Relaxed structures from a DFT study of Si2H6 adsorbed on Si-terminated C54-TiSi2(111) precovered with 4.4 CH3CH(CH3)O per nm²

They can include metastable forms and reference structures, such as a clean host or a free molecule. Learned potentials proposed many of the starting structures, and made any amorphous part.

A slab (C18H48O6Si50Ti24), relaxed in rev-vdW-DF2 with the first 30 atoms held:
146
Lattice="11.8869 0 0 -3.2621 11.4608 0 0 0 27.5" pbc="T T F"
Si 0.07 2.651 6
Si 6.014 2.651 6
Si 2.945 6.471 6
Si 8.889 6.471 6
Si -0.123 10.292 6
Si 5.82 10.292 6
Si 3.042 1.896 6.934
Si 8.986 1.896 6.934
Si -0.026 5.716 6.934
Si 5.917 5.716 6.934
Si 2.849 9.536 6.934
Si 8.792 9.536 6.934
Ti 5.072 0.384 7.256
Ti 11.016 0.384 7.256
Ti 2.004 4.204 7.256
Ti 7.947 4.204 7.256
Ti -1.065 8.024 7.256
Ti 4.879 8.024 7.256
Ti -0.968 3.448 8.19
Ti 4.975 3.448 8.19
Ti 1.907 7.269 8.19
Ti 7.85 7.269 8.19
Ti -1.162 11.089 8.19
Ti 4.782 11.089 8.19
Si 1.062 1.936 8.512
Si 7.005 1.936 8.512
Si 3.937 5.757 8.512
Si 9.88 5.757 8.512
Si 0.868 9.577 8.512
Si 6.812 9.577 8.512
Si 3.987 1.198 9.442
Si 0.915 5.021 9.448
Si -2.122 8.861 9.442
Si 3.833 8.854 9.447
Si 9.921 1.184 9.451
Si 6.854 5.014 9.457
Si 8.875 3.444 9.709
Si 2.918 3.453 9.721
Si -0.149 7.271 9.692
Si 5.801 7.274 9.707
Si 2.727 11.084 9.734
Si 8.658 11.089 9.735
Si 5.86 2.699 10.536
Si 2.813 6.467 10.525
Si 8.75 6.496 10.526
Si -0.063 2.722 10.557
Si -0.197 10.345 10.697
Si 5.731 10.368 10.707
Ti 1.958 1.196 11.061
Ti 7.896 1.232 11.125
Ti -1.097 5.005 11.081
Ti 4.857 4.982 11.124
Ti 1.821 8.768 11.062
Ti 7.751 8.792 11.078
Ti 7.857 4.23 11.871
Ti -1.158 8.06 11.854
Ti 4.815 8.087 11.884
Ti 10.88 0.339 11.993
Ti 4.948 0.356 11.955
Ti 1.91 4.226 11.952
Si 3.959 2.696 12.199
Si 9.898 2.758 12.224
Si 0.779 6.515 12.219
Si 6.73 6.511 12.227
Si -2.192 10.339 12.179
Si 3.764 10.372 12.195
Si 0.371 2.314 12.882
Si 9.072 6.433 12.88
Si 3.121 6.505 12.866
Si 6.262 2.495 13.003
Si -0.018 9.422 13.554
Si 5.947 9.495 13.614
O 0.844 10.898 13.728
O 6.701 11.033 13.796
O 1.256 3.389 13.919
H 5.11 5.013 14.515
H 4.972 0.99 14.667
H 10.339 1.349 14.671
O 6.5 2.657 14.681
H 0.307 4.927 14.92
C 4.448 0.093 15.014
C 10.073 0.355 15.059
H 7.951 0.785 15.113
H 2.566 1.143 15.091
H 2.798 5.145 15.139
H -0.79 7.116 15.124
H 2.961 10.351 15.132
C 0.93 4.052 15.179
H 5.76 7.066 15.24
O 0.028 9.015 15.158
O 5.996 9.107 15.229
H 4.544 2.791 15.347
H 3.478 8.075 15.337
H -3.002 11.253 15.321
C 5.491 4.699 15.499
C 5.54 3.192 15.61
H 8.735 3.646 15.621
H 6.499 5.111 15.619
C 3.188 0.514 15.747
H -0.792 2.823 15.693
C 8.757 0.488 15.797
C 2.231 4.488 15.813
H 8.262 6.031 15.785
H 9.29 8.635 15.763
C 2.18 10.729 15.807
C -0.556 7.913 15.855
C 5.571 7.918 15.911
C 7.949 11.271 15.901
H 2.841 3.604 16.044
H -1.374 5.262 15.969
C 0.191 3.098 16.096
H -0.657 11.107 16.076
H 0.789 2.188 16.243
C 4.091 7.989 16.247
H 7.719 10.258 16.246
Si 9.109 4.92 16.293
H 4.845 5.122 16.28
H 1.403 7.155 16.348
H 1.711 9.886 16.317
H 5.221 11.028 16.324
H 8.864 1.299 16.536
C -1.837 8.386 16.519
H 3.465 1.103 16.637
H 2.676 11.366 16.55
H 11.356 0.454 16.782
H 2.035 5.028 16.75
H 3.785 7.079 16.786
C 0.469 7.415 16.861
H 3.89 8.852 16.898
C 5.909 2.761 17.023
H 7.473 7.789 16.953
H 5.956 1.672 17.127
H 0.038 3.567 17.08
H -1.638 9.279 17.132
H 9.648 7.61 17.187
C 6.402 7.795 17.181
H 6.892 3.169 17.297
H 0.092 6.527 17.391
H 0.686 8.195 17.609
H 5.168 3.149 17.739
H 6.154 6.865 17.714
H 6.191 8.644 17.852
Si 8.958 4.768 18.638
H 9.46 3.438 19.107
H 7.559 4.938 19.133
H 9.804 5.828 19.269

A slab (C18H48O6Si50Ti24), relaxed in rev-vdW-DF2 with the first 30 atoms held:
146
Lattice="11.8869 0 0 -3.2621 11.4608 0 0 0 27.5" pbc="T T F"
Si 0.07 2.651 6
Si 6.014 2.651 6
Si 2.945 6.471 6
Si 8.889 6.471 6
Si -0.123 10.292 6
Si 5.82 10.292 6
Si 3.042 1.896 6.934
Si 8.986 1.896 6.934
Si -0.026 5.716 6.934
Si 5.917 5.716 6.934
Si 2.849 9.536 6.934
Si 8.792 9.536 6.934
Ti 5.072 0.384 7.256
Ti 11.016 0.384 7.256
Ti 2.004 4.204 7.256
Ti 7.947 4.204 7.256
Ti -1.065 8.024 7.256
Ti 4.879 8.024 7.256
Ti -0.968 3.448 8.19
Ti 4.975 3.448 8.19
Ti 1.907 7.269 8.19
Ti 7.85 7.269 8.19
Ti -1.162 11.089 8.19
Ti 4.782 11.089 8.19
Si 1.062 1.936 8.512
Si 7.005 1.936 8.512
Si 3.937 5.757 8.512
Si 9.88 5.757 8.512
Si 0.868 9.577 8.512
Si 6.812 9.577 8.512
Si 3.989 1.198 9.443
Si 0.913 5.02 9.448
Si -2.122 8.86 9.442
Si 3.834 8.855 9.447
Si 9.923 1.184 9.452
Si 6.852 5.014 9.458
Si 8.874 3.443 9.709
Si 2.918 3.454 9.722
Si -0.15 7.271 9.692
Si 5.801 7.274 9.708
Si 2.728 11.085 9.733
Si 8.66 11.089 9.736
Si 5.859 2.701 10.536
Si 2.815 6.464 10.523
Si 8.749 6.496 10.525
Si -0.062 2.722 10.558
Si -0.196 10.344 10.698
Si 5.736 10.37 10.708
Ti 1.959 1.195 11.06
Ti 7.896 1.233 11.123
Ti -1.1 5.003 11.082
Ti 4.855 4.982 11.127
Ti 1.823 8.766 11.06
Ti 7.752 8.791 11.077
Ti 7.859 4.231 11.871
Ti -1.161 8.059 11.857
Ti 4.815 8.09 11.885
Ti 10.884 0.34 11.993
Ti 4.95 0.353 11.957
Ti 1.91 4.228 11.952
Si 3.959 2.696 12.202
Si 9.9 2.755 12.226
Si 0.766 6.513 12.221
Si 6.726 6.51 12.227
Si -2.186 10.339 12.181
Si 3.769 10.374 12.189
Si 0.375 2.313 12.882
Si 9.065 6.436 12.881
Si 3.096 6.533 12.866
Si 6.265 2.491 13
Si 0.013 9.396 13.552
Si 5.962 9.486 13.613
O 0.857 10.884 13.725
O 6.717 11.023 13.798
O 1.262 3.386 13.919
H 5.128 5.011 14.541
H 4.988 0.977 14.659
H 10.384 1.331 14.675
O 6.504 2.644 14.678
H 0.305 4.918 14.925
C 4.472 0.076 15.009
C 10.104 0.34 15.062
H 7.993 0.822 15.124
H 2.584 1.112 15.106
H 2.797 5.154 15.137
H 2.973 10.314 15.095
C 0.936 4.047 15.181
H -0.715 7.077 15.151
H 5.787 7.054 15.246
O 0.089 8.982 15.153
O 6.013 9.096 15.227
H 3.5 8.047 15.344
H -2.98 11.205 15.318
H 4.55 2.784 15.351
C 5.51 4.684 15.52
C 5.55 3.175 15.614
H 8.758 3.656 15.618
H 6.521 5.09 15.641
H -0.775 2.807 15.702
H 8.289 6.044 15.748
H 9.336 8.607 15.696
C 3.217 0.487 15.755
C 8.79 0.488 15.801
C 2.235 4.494 15.812
C 2.217 10.714 15.787
C -0.51 7.897 15.866
C 5.595 7.907 15.914
C 7.974 11.244 15.902
H 2.852 3.615 16.044
H -1.36 5.265 16.04
C 0.209 3.085 16.099
H -0.619 11.075 16.088
H 0.815 2.178 16.236
Si 9.107 4.932 16.3
H 4.871 5.102 16.309
C 4.115 7.97 16.252
H 1.755 9.885 16.326
H 7.731 10.239 16.26
H 5.232 11.022 16.304
H 1.445 7.185 16.452
C -1.813 8.378 16.479
H 2.747 11.356 16.502
H 3.496 1.077 16.643
H 8.917 1.276 16.563
H 2.034 5.034 16.748
H 11.396 0.435 16.774
H 3.818 7.061 16.796
C 0.485 7.436 16.92
H 3.909 8.836 16.9
C 5.923 2.725 17.02
H 7.498 7.793 16.955
H 5.91 1.635 17.124
H 0.062 3.548 17.087
H -1.637 9.285 17.079
H 9.656 7.616 17.152
C 6.427 7.794 17.184
H 6.935 3.073 17.268
H 0.104 6.551 17.453
H 6.182 6.865 17.72
H 0.656 8.233 17.661
H 5.223 3.153 17.754
H 6.212 8.643 17.852
Si 8.873 4.793 18.638
H 9.427 3.494 19.132
H 7.455 4.897 19.092
H 9.646 5.9 19.284

A slab (C18H42O6Si48Ti24), relaxed in rev-vdW-DF2 with the first 30 atoms held:
138
Lattice="11.8869 0 0 -3.2621 11.4608 0 0 0 27.5" pbc="T T F"
Si 0.07 2.651 6
Si 6.014 2.651 6
Si 2.945 6.471 6
Si 8.889 6.471 6
Si -0.123 10.292 6
Si 5.82 10.292 6
Si 3.042 1.896 6.934
Si 8.986 1.896 6.934
Si -0.026 5.716 6.934
Si 5.917 5.716 6.934
Si 2.849 9.536 6.934
Si 8.792 9.536 6.934
Ti 5.072 0.384 7.256
Ti 11.016 0.384 7.256
Ti 2.004 4.204 7.256
Ti 7.947 4.204 7.256
Ti -1.065 8.024 7.256
Ti 4.879 8.024 7.256
Ti -0.968 3.448 8.19
Ti 4.975 3.448 8.19
Ti 1.907 7.269 8.19
Ti 7.85 7.269 8.19
Ti -1.162 11.089 8.19
Ti 4.782 11.089 8.19
Si 1.062 1.936 8.512
Si 7.005 1.936 8.512
Si 3.937 5.757 8.512
Si 9.88 5.757 8.512
Si 0.868 9.577 8.512
Si 6.812 9.577 8.512
Si 3.982 1.191 9.436
Si 9.926 1.191 9.436
Si 0.919 5.019 9.445
Si 6.863 5.019 9.445
Si -2.121 8.848 9.454
Si 3.823 8.848 9.454
Si 2.922 3.449 9.716
Si 8.866 3.449 9.716
Si -0.146 7.268 9.708
Si 5.797 7.268 9.708
Si 2.719 11.085 9.733
Si 8.663 11.085 9.733
Si 2.81 6.48 10.535
Si 8.754 6.48 10.535
Si -0.047 2.724 10.559
Si 5.896 2.724 10.559
Si -0.208 10.34 10.668
Si 5.736 10.34 10.667
Ti 1.967 1.194 11.053
Ti 7.91 1.194 11.053
Ti -1.105 4.996 11.069
Ti 4.839 4.996 11.069
Ti 1.809 8.788 11.088
Ti 7.752 8.788 11.088
Ti 1.92 4.21 11.94
Ti 7.864 4.21 11.94
Ti -1.138 8.055 11.9
Ti 4.805 8.055 11.9
Ti 4.926 0.328 11.998
Ti 10.869 0.328 11.998
Si -2.198 10.314 12.138
Si 3.745 10.314 12.138
Si 3.969 2.734 12.165
Si 9.913 2.734 12.165
Si 0.801 6.494 12.177
Si 6.744 6.494 12.177
Si 0.375 2.28 12.887
Si 6.318 2.28 12.887
Si 3.169 6.42 12.884
Si 9.112 6.42 12.884
Si 0.383 9.458 13.412
Si 6.325 9.459 13.412
O 0.57 11.168 13.695
O 6.513 11.168 13.695
O 1.181 3.424 13.904
O 7.124 3.424 13.904
H 3.231 1.47 14.516
H 9.175 1.47 14.516
H 0.454 5.204 14.633
H 6.398 5.205 14.632
H -1.938 11.306 14.718
H 4.005 11.308 14.717
C 3.409 0.446 14.897
C 9.352 0.446 14.897
H 1.489 7.072 14.925
H 7.43 7.072 14.923
O 0.955 9.068 14.93
O 6.897 9.068 14.93
C 0.794 4.241 15.053
C 6.737 4.242 15.053
H 4.765 3.353 15.189
H 10.709 3.351 15.191
H 2.843 4.912 15.309
H 8.787 4.911 15.309
H 5.457 0.807 15.458
H 11.401 0.806 15.459
C -1.145 11.36 15.476
C 4.798 11.36 15.476
H -0.896 7.197 15.591
H 5.046 7.199 15.594
C 1.171 7.853 15.642
C 7.115 7.852 15.642
C -0.331 3.609 15.843
C 5.612 3.611 15.842
C 4.527 0.456 15.919
C 10.47 0.455 15.92
C 2.047 4.421 15.89
C 7.991 4.421 15.89
H -1 10.36 15.91
H 4.943 10.361 15.909
H 3.171 8.524 16.081
H 9.115 8.522 16.076
H 2.412 3.437 16.224
H 8.355 3.436 16.224
H 1.782 0.576 16.279
H 7.726 0.576 16.279
C -0.115 7.423 16.333
C 5.829 7.424 16.334
H 1.429 10.909 16.319
H 7.371 10.908 16.319
H 0.017 2.705 16.36
H 5.959 2.707 16.36
H -0.691 4.322 16.601
H 5.252 4.324 16.599
C 2.306 8.117 16.622
C 8.252 8.116 16.619
H 4.264 1.137 16.744
H 10.208 1.136 16.744
H 1.833 5.03 16.78
H 7.777 5.03 16.78
H 0.051 6.532 16.956
H 5.995 6.532 16.957
H -0.476 8.231 16.989
H 5.47 8.232 16.991
H 2.616 7.194 17.133
H 8.562 7.192 17.13
H 1.992 8.848 17.384
H 7.939 8.847 17.382
